Relaxed crystal structures

CoRh2S4 (Fd-3m), relaxed in r2SCAN+rVV10:
{"group": "Fd-3m", "origin": 2, "cell": {"a": 9.779}, "sites": [["Co", "8a", 0.125, 0.125, 0.125], ["Rh", "16d", 0.5, 0.5, 0.5], ["S", "32e", 0.2584, 0.2584, 0.2584]]}

CoIr2S4 (Fd-3m), relaxed in r2SCAN+rVV10:
{"group": "Fd-3m", "origin": 2, "cell": {"a": 9.843}, "sites": [["Co", "8a", 0.125, 0.125, 0.125], ["Ir", "16d", 0.5, 0.5, 0.5], ["S", "32e", 0.26, 0.26, 0.26]]}

CoRhIrS4 (Imma), relaxed in r2SCAN+rVV10:
{"group": "Imma", "cell": {"a": 6.977, "b": 6.898, "c": 9.802}, "sites": [["Co", "4e", 0, 0.25, 0.1236], ["Rh", "4b", 0, 0, 0.5], ["Ir", "4d", 0.25, 0.25, 0.75], ["S", "8h", 0, 0.9809, 0.2588], ["S", "8i", 0.2675, 0.25, 0.9909]]}

CoIr2SeS3 (R-3m), relaxed in r2SCAN+rVV10:
{"group": "R-3m", "cell": {"a": 7.04, "c": 17.262}, "sites": [["Co", "6c", 0, 0, 0.1135], ["Ir", "3b", 0, 0, 0.5], ["Ir", "9e", 0.5, 0, 0], ["Se", "6c", 0, 0, 0.252], ["S", "18h", 0.1828, 0.8172, 0.0781]]}

Co2AlRh3S8 (R-3m), relaxed in r2SCAN+rVV10:
{"group": "R-3m", "cell": {"a": 6.973, "c": 16.836}, "sites": [["Co", "6c", 0, 0, 0.1248], ["Al", "3b", 0, 0, 0.5], ["Rh", "9e", 0.5, 0, 0], ["S", "6c", 0, 0, 0.2596], ["S", "18h", 0.1774, 0.8226, 0.08]]}

ZnCo3Te4 (P-43m), relaxed in r2SCAN:
{"group": "P-43m", "cell": {"a": 5.998}, "sites": [["Zn", "1a", 0, 0, 0], ["Co", "3c", 0, 0.5, 0.5], ["Te", "4e", 0.2538, 0.2538, 0.2538]]}

Co2GaRh3S8 (R-3m), relaxed in r2SCAN+rVV10:
{"group": "R-3m", "cell": {"a": 6.971, "c": 16.978}, "sites": [["Co", "6c", 0, 0, 0.1248], ["Ga", "3b", 0, 0, 0.5], ["Rh", "9e", 0.5, 0, 0], ["S", "6c", 0, 0, 0.2594], ["S", "18h", 0.1762, 0.8238, 0.0784]]}

Co2CrRh3S8 (R-3m), relaxed in r2SCAN+rVV10:
{"group": "R-3m", "cell": {"a": 6.983, "c": 16.674}, "sites": [["Co", "6c", 0, 0, 0.1239], ["Cr", "3b", 0, 0, 0.5], ["Rh", "9e", 0.5, 0, 0], ["S", "6c", 0, 0, 0.2591], ["S", "18h", 0.1764, 0.8236, 0.0802]]}

Co2AlRh3Se2S6 (R-3m), relaxed in r2SCAN+rVV10:
{"group": "R-3m", "cell": {"a": 7.058, "c": 17.096}, "sites": [["Co", "6c", 0, 0, 0.1135], ["Al", "3b", 0, 0, 0.5], ["Rh", "9e", 0.5, 0, 0], ["Se", "6c", 0, 0, 0.2522], ["S", "18h", 0.1799, 0.8201, 0.0779]]}

Co2AlRh3S8 (P4332), relaxed in r2SCAN+rVV10:
{"group": "P4_332", "cell": {"a": 9.815}, "sites": [["Co", "8c", -0.0023, -0.0023, -0.0023], ["Al", "4b", 0.625, 0.625, 0.625], ["Rh", "12d", 0.125, 0.3736, 0.8764], ["S", "8c", 0.3861, 0.3861, 0.3861], ["S", "24e", 0.1177, 0.1181, 0.3842]]}

Co2AlRh3S8 (R3m), relaxed in r2SCAN+rVV10:
{"group": "R3m", "cell": {"a": 6.93, "c": 16.756}, "sites": [["Al", "3a", 0, 0, 0.125], ["Co", "3a", 0, 0, 0.8784], ["Co", "3a", 0, 0, 0.503], ["Rh", "9b", 0.5032, 0.4968, 0], ["S", "3a", 0, 0, 0.2599], ["S", "3a", 0, 0, 0.7424], ["S", "9b", 0.1816, 0.8184, 0.0834], ["S", "9b", 0.8169, 0.1831, 0.917]]}
